Relaxed structures from a DFT study of Si(OEt)4 adsorbed on dried amorphous SiO2, with strained, exposed Si and 1.4 free OH per nm²

They can include metastable forms and reference structures, such as a clean host or a free molecule. Learned potentials proposed many of the starting structures, and made any amorphous part.

A slab (C8H28O62Si30), relaxed in r2SCAN+rVV10 with the first 34 atoms held:
128
Lattice="12.0481 0 0 -0.1842 12.0409 0 0 0 34" pbc="T T F"
H 6.495 8.504 5
H 1.397 2.37 5.221
H 5.891 4.253 5.189
H 11.44 11.547 5.236
O 0.269 11.591 5.618
O 0.771 2.226 5.933
O 8.161 3.645 6.092
H 10.633 4.226 6.212
Si 6.606 3.958 6.436
Si 6.571 8.685 6.449
Si 0.771 0.764 6.654
O 7.192 10.182 6.744
H 2.94 4.14 6.884
Si 9.444 3.98 7.027
O 5.941 2.668 7.147
O 7.549 7.546 7.092
O 5.076 8.57 7.086
O 2.237 0.405 7.21
O 6.488 5.182 7.481
O 9.145 0.083 7.704
O 11.695 0.874 7.784
O 9.067 5.368 7.81
O 3.884 10.753 7.875
O 9.703 2.679 7.951
Si 7.654 6.183 7.968
Si 7.948 10.878 8
Si 3.326 0.06 8.346
Si 10.2 1.178 8.301
Si 4.285 9.267 8.312
O 8.806 9.659 8.647
O 2.967 8.441 8.835
O 6.863 11.426 9.101
O 5.329 9.28 9.562
O 2.308 11.819 9.685
Si 2.996 4.283 8.361
O 3.069 5.876 8.54
Si 5.357 2.495 8.63
O 4.485 1.14 8.657
O 4.356 3.692 9.017
O 1.764 3.615 9.205
O 7.374 6.423 9.543
O 6.671 2.609 9.557
Si 2.862 7.04 9.612
O 10.413 1.049 9.882
Si 9.167 9.516 10.244
O 1.414 6.788 10.3
O 10.652 10.058 10.548
O 9.196 3.202 10.69
O 4.099 7.125 10.671
Si 7.117 11.613 10.69
Si 7.717 2.536 10.764
Si 1.373 3.288 10.756
O 9.023 7.995 10.772
O 11.823 3.087 10.874
O 8.077 0.964 10.964
Si 10.472 2.208 11.014
Si 7.733 7.038 10.993
Si 5.044 8.431 10.955
O 8.067 10.376 11.078
Si 2.04 0.275 11.162
O 2.115 1.915 11.246
O 6.453 7.896 11.527
O 0.33 11.875 11.457
O 1.777 4.594 11.681
O 5.845 11.799 11.684
Si 1.206 6.135 11.776
Si 11.345 10.686 11.882
O 4.293 9.372 12.025
O 6.996 3.112 12.065
O 8.05 5.913 12.11
O 2.829 11.636 12.274
O 10.381 1.494 12.441
O 11.74 6.071 12.364
O 0.257 9.505 12.477
O 1.946 7.255 12.724
O 10.166 11.173 12.879
Si 3.607 10.427 13.041
Si 6.29 0.042 13.306
H 0.548 2.751 13.338
Si 9.414 0.495 13.403
Si 1.19 8.554 13.396
O 7.711 11.71 13.504
Si 7.367 2.75 13.604
Si 8.219 5.746 13.723
H 0.609 1.083 13.897
O 6.165 1.597 13.879
O 2.454 9.542 13.875
O 4.85 11.151 13.897
O 8.702 1.958 13.997
Si 11.389 6.321 13.956
H 2.833 2.221 14.111
O 9.778 6.072 14.113
C 0.706 2.125 14.214
O 7.617 4.275 14.203
H 6.473 7.002 14.31
O 0.049 7.783 14.345
O 7.399 6.89 14.534
C 2.046 2.397 14.848
H 9.32 10.313 14.801
O 0.089 5.262 14.925
H 11.773 4.369 15.021
O 10.112 0.231 15.075
O 11.661 2.456 15.115
H 2.11 3.435 15.178
C 9.701 10.889 15.636
H 2.226 1.735 15.697
H 9.34 3.695 15.917
H 10.683 10.522 15.92
Si 10.923 1.37 16.054
H 7.357 2.297 16.537
H 7.782 11.387 16.454
O 11.933 0.385 16.838
C 8.729 10.954 16.778
C 9.208 3.317 16.932
O 9.962 2.102 17.101
H 7.174 3.967 17.098
H 8.539 9.933 17.116
C 7.753 3.05 17.222
H 2.256 11.818 17.254
H 9.623 4.048 17.631
H 9.115 11.529 17.619
H 1.071 1.803 17.788
C 0.681 0.795 17.961
C 1.621 11.846 18.141
H 7.624 2.685 18.242
H 1.225 10.845 18.31
H 0.038 0.831 18.845
H 2.42 0.086 18.998

A slab (C8H28O62Si30), relaxed in r2SCAN+rVV10 with the first 34 atoms held:
128
Lattice="12.0481 0 0 -0.1842 12.0409 0 0 0 34" pbc="T T F"
H 6.495 8.504 5
H 1.397 2.37 5.221
H 5.891 4.253 5.189
H 11.44 11.547 5.236
O 0.269 11.591 5.618
O 0.771 2.226 5.933
O 8.161 3.645 6.092
H 10.633 4.226 6.212
Si 6.606 3.958 6.436
Si 6.571 8.685 6.449
Si 0.771 0.764 6.654
O 7.192 10.182 6.744
H 2.94 4.14 6.884
Si 9.444 3.98 7.027
O 5.941 2.668 7.147
O 7.549 7.546 7.092
O 5.076 8.57 7.086
O 2.237 0.405 7.21
O 6.488 5.182 7.481
O 9.145 0.083 7.704
O 11.695 0.874 7.784
O 9.067 5.368 7.81
O 3.884 10.753 7.875
O 9.703 2.679 7.951
Si 7.654 6.183 7.968
Si 7.948 10.878 8
Si 3.326 0.06 8.346
Si 10.2 1.178 8.301
Si 4.285 9.267 8.312
O 8.806 9.659 8.647
O 2.967 8.441 8.835
O 6.863 11.426 9.101
O 5.329 9.28 9.562
O 2.308 11.819 9.685
Si 2.961 4.272 8.369
O 3.013 5.868 8.547
Si 5.359 2.51 8.649
O 4.49 1.144 8.659
O 4.333 3.696 9.006
O 1.738 3.597 9.231
O 7.346 6.457 9.524
Si 2.861 7.04 9.619
O 6.616 2.672 9.664
O 10.402 1.034 9.876
Si 9.192 9.525 10.232
O 1.433 6.808 10.357
O 10.686 10.048 10.527
O 4.131 7.105 10.645
Si 7.12 11.609 10.683
O 9.179 3.178 10.767
Si 1.352 3.262 10.788
O 9.04 8.005 10.752
Si 7.678 2.542 10.876
O 11.805 3.035 10.937
Si 5.05 8.422 10.945
O 8.051 0.965 10.951
Si 10.447 2.162 11.033
Si 7.739 7.062 10.957
O 8.113 10.4 11.071
Si 2.062 0.264 11.175
O 2.117 1.9 11.266
O 6.477 7.934 11.529
O 0.358 11.839 11.485
O 1.754 4.574 11.701
O 5.844 11.755 11.676
Si 1.223 6.121 11.818
Si 11.424 10.603 11.865
O 8.052 5.915 12.034
O 4.278 9.338 12.016
O 7.05 3.028 12.256
O 2.864 11.62 12.275
O 10.356 1.326 12.402
O 11.756 6.1 12.406
O 0.365 9.415 12.375
O 2.001 7.194 12.791
Si 3.629 10.406 13.041
O 10.271 11 12.95
Si 6.124 12.038 13.293
Si 9.486 0.284 13.362
Si 1.252 8.525 13.398
O 7.743 11.657 13.437
Si 8.18 5.826 13.655
H 6.786 7.553 13.847
O 6.201 1.5 13.936
Si 7.379 2.744 13.858
O 2.481 9.535 13.892
O 4.888 11.088 13.893
O 8.812 1.893 14.041
O 9.694 6.348 14.031
Si 11.319 6.43 13.961
O 7.782 4.34 14.185
H 0.207 1.399 14.415
H 0.733 3.088 14.395
O 7.129 6.832 14.382
O 0.076 7.837 14.357
H 0.039 10.985 14.899
C 0.613 2.206 15.024
O 11.855 5.325 15.019
O 9.918 0.267 15.075
H 11.22 4.611 15.185
H 9.682 10.252 15.165
H 1.603 1.905 15.376
Si 9.219 1.801 15.753
O 7.628 2.499 15.796
O 10.444 2.903 15.795
C 10.113 11.055 15.759
C 11.607 10.913 15.874
C 11.772 2.511 16.211
H 11.829 9.926 16.285
H 5.749 2.81 16.496
H -0.007 11.666 16.532
H 6.935 5.003 16.641
H 9.628 11.102 16.729
H 0.128 3.345 16.788
H 11.701 1.647 16.879
C 6.767 2.867 16.888
O 9.177 1.135 17.267
C 7.089 4.248 17.41
H 6.873 2.098 17.654
H 8.126 4.303 17.745
H 10.073 2.673 18.331
H 6.441 4.478 18.259
C 9.483 1.766 18.503
H 11.181 0.502 18.926
H 8.553 2.072 18.995
C 10.236 0.796 19.387
H 9.458 11.937 19.555
H 10.453 1.252 20.355

A slab (C8H28O62Si30), relaxed in r2SCAN+rVV10 with the first 34 atoms held:
128
Lattice="12.0481 0 0 -0.1842 12.0409 0 0 0 34" pbc="T T F"
H 6.495 8.504 5
H 1.397 2.37 5.221
H 5.891 4.253 5.189
H 11.44 11.547 5.236
O 0.269 11.591 5.618
O 0.771 2.226 5.933
O 8.161 3.645 6.092
H 10.633 4.226 6.212
Si 6.606 3.958 6.436
Si 6.571 8.685 6.449
Si 0.771 0.764 6.654
O 7.192 10.182 6.744
H 2.94 4.14 6.884
Si 9.444 3.98 7.027
O 5.941 2.668 7.147
O 7.549 7.546 7.092
O 5.076 8.57 7.086
O 2.237 0.405 7.21
O 6.488 5.182 7.481
O 9.145 0.083 7.704
O 11.695 0.874 7.784
O 9.067 5.368 7.81
O 3.884 10.753 7.875
O 9.703 2.679 7.951
Si 7.654 6.183 7.968
Si 7.948 10.878 8
Si 3.326 0.06 8.346
Si 10.2 1.178 8.301
Si 4.285 9.267 8.312
O 8.806 9.659 8.647
O 2.967 8.441 8.835
O 6.863 11.426 9.101
O 5.329 9.28 9.562
O 2.308 11.819 9.685
Si 2.995 4.283 8.362
O 3.067 5.876 8.54
Si 5.356 2.496 8.63
O 4.485 1.14 8.657
O 4.356 3.692 9.016
O 1.764 3.613 9.207
O 7.374 6.423 9.543
O 6.67 2.611 9.556
Si 2.862 7.041 9.612
O 10.415 1.05 9.882
Si 9.167 9.518 10.245
O 1.413 6.789 10.302
O 10.651 10.06 10.551
O 9.196 3.203 10.688
O 4.099 7.125 10.671
Si 7.117 11.614 10.689
Si 7.717 2.536 10.762
Si 1.373 3.287 10.758
O 9.023 7.996 10.771
O 11.823 3.088 10.877
O 8.078 0.965 10.961
Si 10.472 2.209 11.013
Si 7.733 7.039 10.992
Si 5.044 8.431 10.955
O 8.067 10.377 11.079
Si 2.041 0.275 11.163
O 2.115 1.914 11.249
O 6.453 7.896 11.527
O 0.33 11.874 11.46
O 1.779 4.594 11.681
O 5.846 11.8 11.684
Si 1.206 6.134 11.777
Si 11.345 10.687 11.885
O 4.294 9.372 12.025
O 6.998 3.111 12.065
O 8.051 5.914 12.108
O 2.831 11.635 12.274
O 10.376 1.497 12.441
O 11.741 6.067 12.367
O 0.256 9.504 12.48
O 1.946 7.254 12.725
O 10.169 11.177 12.885
Si 3.608 10.427 13.042
Si 6.291 0.042 13.307
Si 9.415 0.498 13.408
H 0.551 2.795 13.385
Si 1.19 8.553 13.397
O 7.713 11.712 13.506
Si 7.367 2.75 13.604
Si 8.219 5.747 13.721
H 0.54 1.104 13.867
O 6.165 1.597 13.879
O 2.454 9.542 13.875
O 4.852 11.149 13.897
O 8.701 1.96 14.004
Si 11.389 6.32 13.959
H 2.804 2.16 14.145
O 9.777 6.072 14.113
C 0.676 2.125 14.232
O 7.613 4.278 14.199
H 6.474 7.009 14.302
O 0.049 7.781 14.347
O 7.398 6.892 14.532
H 9.356 10.312 14.803
C 2.019 2.314 14.889
O 0.085 5.262 14.933
H 11.764 4.371 15.033
O 10.118 0.237 15.082
O 11.632 2.458 15.137
H 2.114 3.328 15.282
C 9.701 10.9 15.646
H 2.168 1.596 15.695
H 9.292 3.74 15.897
H 10.676 10.546 15.968
Si 10.875 1.397 16.086
H 7.75 11.387 16.394
H 7.268 2.409 16.542
C 8.688 10.962 16.753
C 9.153 3.374 16.913
O 11.85 0.45 16.956
O 9.863 2.134 17.082
H 7.142 4.09 17.085
H 8.494 9.942 17.09
C 7.692 3.157 17.216
H 9.596 4.093 17.607
H 9.039 11.546 17.605
H 1.939 1.757 18.033
H 0.496 2.765 18.223
H 7.558 2.806 18.24
C 0.116 0.644 18.343
C 0.993 1.855 18.565
H 0.437 11.773 18.664
H 11.231 0.737 18.906
H 1.207 1.966 19.63

A slab (C8H28O62Si30), relaxed in r2SCAN+rVV10 with the first 34 atoms held:
128
Lattice="12.0481 0 0 -0.1842 12.0409 0 0 0 34" pbc="T T F"
H 6.495 8.504 5
H 1.397 2.37 5.221
H 5.891 4.253 5.189
H 11.44 11.547 5.236
O 0.269 11.591 5.618
O 0.771 2.226 5.933
O 8.161 3.645 6.092
H 10.633 4.226 6.212
Si 6.606 3.958 6.436
Si 6.571 8.685 6.449
Si 0.771 0.764 6.654
O 7.192 10.182 6.744
H 2.94 4.14 6.884
Si 9.444 3.98 7.027
O 5.941 2.668 7.147
O 7.549 7.546 7.092
O 5.076 8.57 7.086
O 2.237 0.405 7.21
O 6.488 5.182 7.481
O 9.145 0.083 7.704
O 11.695 0.874 7.784
O 9.067 5.368 7.81
O 3.884 10.753 7.875
O 9.703 2.679 7.951
Si 7.654 6.183 7.968
Si 7.948 10.878 8
Si 3.326 0.06 8.346
Si 10.2 1.178 8.301
Si 4.285 9.267 8.312
O 8.806 9.659 8.647
O 2.967 8.441 8.835
O 6.863 11.426 9.101
O 5.329 9.28 9.562
O 2.308 11.819 9.685
Si 2.995 4.283 8.362
O 3.067 5.876 8.54
Si 5.356 2.496 8.63
O 4.485 1.14 8.657
O 4.356 3.692 9.016
O 1.764 3.613 9.207
O 7.374 6.424 9.543
O 6.671 2.611 9.556
Si 2.862 7.04 9.612
O 10.414 1.05 9.882
Si 9.166 9.518 10.245
O 1.413 6.788 10.302
O 10.651 10.06 10.551
O 9.196 3.203 10.688
O 4.099 7.125 10.671
Si 7.117 11.614 10.689
Si 7.717 2.536 10.762
Si 1.373 3.287 10.758
O 9.023 7.996 10.771
O 11.823 3.087 10.877
O 8.077 0.965 10.962
Si 10.471 2.209 11.014
Si 7.733 7.039 10.992
Si 5.044 8.43 10.954
O 8.066 10.376 11.079
Si 2.04 0.275 11.163
O 2.115 1.914 11.249
O 6.453 7.896 11.528
O 0.33 11.874 11.46
O 1.778 4.593 11.681
O 5.845 11.8 11.683
Si 1.206 6.134 11.777
Si 11.345 10.687 11.886
O 4.294 9.371 12.025
O 6.997 3.112 12.064
O 8.051 5.914 12.107
O 2.83 11.634 12.273
O 10.376 1.496 12.441
O 11.74 6.067 12.366
O 0.255 9.504 12.481
O 1.945 7.254 12.725
O 10.168 11.176 12.885
Si 3.607 10.426 13.042
Si 6.29 0.042 13.306
Si 9.414 0.498 13.407
H 0.542 2.772 13.382
Si 1.189 8.552 13.397
O 7.711 11.712 13.504
Si 7.366 2.751 13.603
Si 8.218 5.747 13.72
H 0.548 1.088 13.889
O 6.163 1.597 13.878
O 2.454 9.541 13.875
O 4.852 11.149 13.896
O 8.7 1.96 14.002
Si 11.388 6.319 13.958
O 9.777 6.071 14.113
C 0.674 2.116 14.239
H 2.801 2.163 14.15
O 7.613 4.278 14.199
H 6.477 7.02 14.289
O 0.049 7.78 14.347
O 7.397 6.893 14.529
H 9.347 10.311 14.8
C 2.016 2.326 14.892
O 0.085 5.259 14.93
H 11.763 4.369 15.031
O 10.112 0.234 15.082
O 11.629 2.452 15.141
H 2.104 3.347 15.266
C 9.691 10.897 15.644
H 2.17 1.624 15.711
H 9.274 3.725 15.911
H 10.664 10.54 15.969
Si 10.873 1.39 16.09
H 7.739 11.386 16.387
H 7.27 2.34 16.511
C 8.675 10.959 16.749
C 9.127 3.345 16.922
O 11.849 0.439 16.953
O 9.865 2.123 17.092
H 7.096 4.012 17.068
H 8.478 9.939 17.084
C 7.666 3.091 17.198
H 9.54 4.069 17.629
H 9.024 11.541 17.602
H 1.933 1.731 18.051
H 7.524 2.727 18.217
C 0.109 0.615 18.344
H 0.492 2.737 18.256
C 0.987 1.821 18.584
H 0.426 11.739 18.656
H 11.222 0.703 18.905
H 1.201 1.916 19.651

A slab (C8H28O62Si30), relaxed in r2SCAN+rVV10 with the first 34 atoms held:
128
Lattice="12.0481 0 0 -0.1842 12.0409 0 0 0 34" pbc="T T F"
H 6.495 8.504 5
H 1.397 2.37 5.221
H 5.891 4.253 5.189
H 11.44 11.547 5.236
O 0.269 11.591 5.618
O 0.771 2.226 5.933
O 8.161 3.645 6.092
H 10.633 4.226 6.212
Si 6.606 3.958 6.436
Si 6.571 8.685 6.449
Si 0.771 0.764 6.654
O 7.192 10.182 6.744
H 2.94 4.14 6.884
Si 9.444 3.98 7.027
O 5.941 2.668 7.147
O 7.549 7.546 7.092
O 5.076 8.57 7.086
O 2.237 0.405 7.21
O 6.488 5.182 7.481
O 9.145 0.083 7.704
O 11.695 0.874 7.784
O 9.067 5.368 7.81
O 3.884 10.753 7.875
O 9.703 2.679 7.951
Si 7.654 6.183 7.968
Si 7.948 10.878 8
Si 3.326 0.06 8.346
Si 10.2 1.178 8.301
Si 4.285 9.267 8.312
O 8.806 9.659 8.647
O 2.967 8.441 8.835
O 6.863 11.426 9.101
O 5.329 9.28 9.562
O 2.308 11.819 9.685
Si 3.034 4.299 8.38
O 4.463 1.146 8.639
Si 5.362 2.466 8.623
O 3.045 5.888 8.592
O 4.415 3.705 9.02
O 1.816 3.645 9.241
O 6.693 2.346 9.535
O 7.301 6.417 9.525
Si 2.824 7.063 9.656
O 10.394 1.078 9.881
Si 9.136 9.431 10.264
O 1.38 6.889 10.374
O 9.092 3.2 10.613
O 11.739 3.251 10.709
O 4.066 7.13 10.706
O 10.601 9.958 10.692
Si 7.079 11.532 10.697
Si 7.686 2.443 10.773
Si 1.304 3.378 10.765
O 8.954 7.904 10.775
Si 10.456 2.322 10.929
Si 5.013 8.437 10.943
Si 7.622 6.987 11.003
Si 1.991 0.306 11.149
O 8.008 10.288 11.07
O 8.165 0.852 11.16
O 1.938 1.947 11.246
O 6.415 7.936 11.532
O 0.333 11.761 11.477
O 5.771 11.816 11.598
O 1.611 4.687 11.723
Si 1.022 6.239 11.833
O 4.229 9.447 11.896
O 6.862 2.967 12.015
Si 11.284 10.674 12.001
O 7.75 5.797 12.079
O 11.49 6.173 12.229
O 2.875 11.774 12.232
O 10.37 1.647 12.361
O 0.082 9.542 12.824
O 10.049 11.338 12.845
Si 9.165 0.576 12.915
O 1.67 7.319 12.881
Si 3.621 10.513 12.93
Si 6.034 12.007 13.249
O 7.616 11.637 13.382
Si 7.147 2.602 13.581
Si 1.246 8.729 13.617
Si 7.896 5.435 13.676
Si 10.813 6.115 13.724
O 8.559 1.856 13.836
O 9.503 5.169 13.803
O 2.547 9.689 13.803
O 5.994 1.47 13.867
O 4.856 11.067 13.856
O 7.147 4.075 14.222
O 10.364 7.606 14.175
O 7.265 6.551 14.622
O 11.935 5.476 14.72
H 7.668 7.433 14.797
H 11.419 0.629 15.046
H 11.722 4.61 15.073
O 0.765 8.368 15.122
O 10.627 10.083 15.328
O 8.433 8.72 15.389
H 5.814 9.114 15.412
H 2.398 7.124 15.47
Si 10.074 8.579 15.451
H 7.787 10.649 15.675
H 0.439 10.712 15.93
C 1.638 7.675 16.034
C 11.234 0.274 16.062
C 7.735 9.687 16.19
C 11.437 10.859 16.198
H 10.177 0.42 16.293
C 6.305 9.236 16.378
H 9.559 5.369 16.489
H 1.014 6.945 16.549
H 2.868 9.391 16.488
H 11.825 0.885 16.747
O 10.506 7.935 16.881
H 6.26 8.283 16.908
H 5.75 9.983 16.949
C 2.273 8.64 17.009
H 8.241 9.791 17.159
H 11.31 10.513 17.23
C 9.895 5.656 17.487
H 10.951 5.401 17.591
H 8.627 7.389 17.577
H 1.508 9.143 17.601
C 9.682 7.134 17.728
H 2.93 8.094 17.69
H 9.322 5.075 18.213
H 9.948 7.397 18.755

A slab (C8H28O62Si30), relaxed in r2SCAN+rVV10 with the first 34 atoms held:
128
Lattice="12.0481 0 0 -0.1842 12.0409 0 0 0 34" pbc="T T F"
H 6.495 8.504 5
H 1.397 2.37 5.221
H 5.891 4.253 5.189
H 11.44 11.547 5.236
O 0.269 11.591 5.618
O 0.771 2.226 5.933
O 8.161 3.645 6.092
H 10.633 4.226 6.212
Si 6.606 3.958 6.436
Si 6.571 8.685 6.449
Si 0.771 0.764 6.654
O 7.192 10.182 6.744
H 2.94 4.14 6.884
Si 9.444 3.98 7.027
O 5.941 2.668 7.147
O 7.549 7.546 7.092
O 5.076 8.57 7.086
O 2.237 0.405 7.21
O 6.488 5.182 7.481
O 9.145 0.083 7.704
O 11.695 0.874 7.784
O 9.067 5.368 7.81
O 3.884 10.753 7.875
O 9.703 2.679 7.951
Si 7.654 6.183 7.968
Si 7.948 10.878 8
Si 3.326 0.06 8.346
Si 10.2 1.178 8.301
Si 4.285 9.267 8.312
O 8.806 9.659 8.647
O 2.967 8.441 8.835
O 6.863 11.426 9.101
O 5.329 9.28 9.562
O 2.308 11.819 9.685
Si 2.924 4.278 8.379
Si 5.341 2.522 8.639
O 3.021 5.87 8.573
O 4.5 1.138 8.663
O 4.286 3.674 9.008
O 1.684 3.626 9.25
O 7.397 6.454 9.539
O 6.611 2.766 9.623
Si 2.871 7.051 9.64
O 10.443 1.026 9.887
Si 9.235 9.542 10.214
O 1.448 6.819 10.377
O 10.771 10.015 10.387
O 9.247 3.21 10.686
O 4.129 7.142 10.678
Si 7.165 11.654 10.664
O 8.073 1.029 10.793
Si 7.738 2.598 10.758
Si 1.343 3.271 10.819
O 9.061 8.042 10.777
Si 7.758 7.092 10.977
Si 5.066 8.451 10.961
Si 10.428 2.128 11.073
O 11.821 2.954 11.074
O 8.207 10.485 11.063
Si 2.095 0.298 11.169
O 2.169 1.928 11.253
O 6.505 7.985 11.498
O 0.376 11.885 11.457
O 1.74 4.583 11.725
Si 11.543 10.545 11.712
O 5.919 11.848 11.689
Si 1.23 6.139 11.84
O 4.338 9.412 12.026
O 8.047 5.986 12.104
O 7.177 3.1 12.159
O 0.545 9.408 12.179
O 2.898 11.676 12.273
O 11.749 6.152 12.385
O 10.109 1.369 12.489
O 2.027 7.188 12.825
O 10.355 10.858 12.781
Si 3.68 10.474 13.045
Si 6.363 0.12 13.3
Si 1.308 8.568 13.346
Si 9.627 0.055 13.355
O 7.805 11.805 13.443
Si 8.141 5.935 13.736
Si 7.345 2.942 13.753
O 6.266 1.65 13.928
Si 11.346 6.517 13.944
O 2.519 9.589 13.87
O 4.934 11.212 13.887
O 9.72 6.331 14.051
H 0.923 2.845 14.217
O 7.394 4.53 14.177
O 0.031 7.996 14.246
H 0.045 1.325 14.425
O 7.236 7.051 14.488
H 7.597 7.937 14.543
O 8.64 2.385 14.561
O 10.123 0.185 14.893
C 0.327 2.254 14.918
H 9.558 9.485 14.889
O 0.01 5.545 15.011
H 11.682 4.644 15.104
H 11.553 10.942 15.115
O 11.195 3.032 15.172
C 10.622 11.209 15.629
Si 9.692 2.805 15.745
C 9.771 9.975 15.843
H 1.992 1.424 15.982
C 1.092 2.006 16.196
O 9.22 4.277 16.252
H 8.831 10.23 16.336
H 10.31 9.259 16.466
H 8.134 0.48 16.627
H 10.88 11.669 16.584
H 1.394 2.95 16.65
H 9.5 6.886 16.703
H 0.481 1.455 16.911
O 9.678 1.792 17.013
C 8.478 1.139 17.432
C 9.765 4.884 17.429
H 10.858 4.916 17.356
H 7.694 1.886 17.612
H 8.115 6.254 17.599
C 9.205 6.28 17.56
H 9.502 4.272 18.299
H 9.58 6.753 18.469
H 9.342 11.643 18.514
C 8.757 0.355 18.691
H 7.667 11.888 19.028
H 9.101 1.016 19.487

The free adsorbate (C8H20O4Si), relaxed in r2SCAN+rVV10:
33
C8H20O4Si
Si -0.088 0.212 -0.093
C 2.844 -1.286 2.1
C 1.892 -0.194 1.675
O 1.03 -0.702 0.656
H 3.448 -1.618 1.255
H 2.292 -2.144 2.485
H 3.512 -0.923 2.883
H 2.445 0.67 1.287
H 1.287 0.149 2.521
C -3.134 1.656 0.226
C -1.826 2.048 0.881
O -0.972 0.92 1.07
H -3.784 2.528 0.132
H -2.962 1.246 -0.77
H -3.65 0.902 0.823
H -1.305 2.801 0.282
H -2.004 2.468 1.873
C 2.646 0.885 -2.025
C 1.188 1.232 -2.244
O 0.506 1.419 -1.004
H 3.14 1.664 -1.443
H 2.741 -0.061 -1.489
H 3.161 0.791 -2.983
H 1.095 2.171 -2.794
H 0.686 0.451 -2.824
C -2.349 -2.249 0.204
C -1.217 -2.148 -0.796
O -0.889 -0.789 -1.09
H -3.235 -1.732 -0.166
H -2.604 -3.296 0.378
H -2.064 -1.802 1.159
H -0.327 -2.663 -0.424
H -1.502 -2.606 -1.746
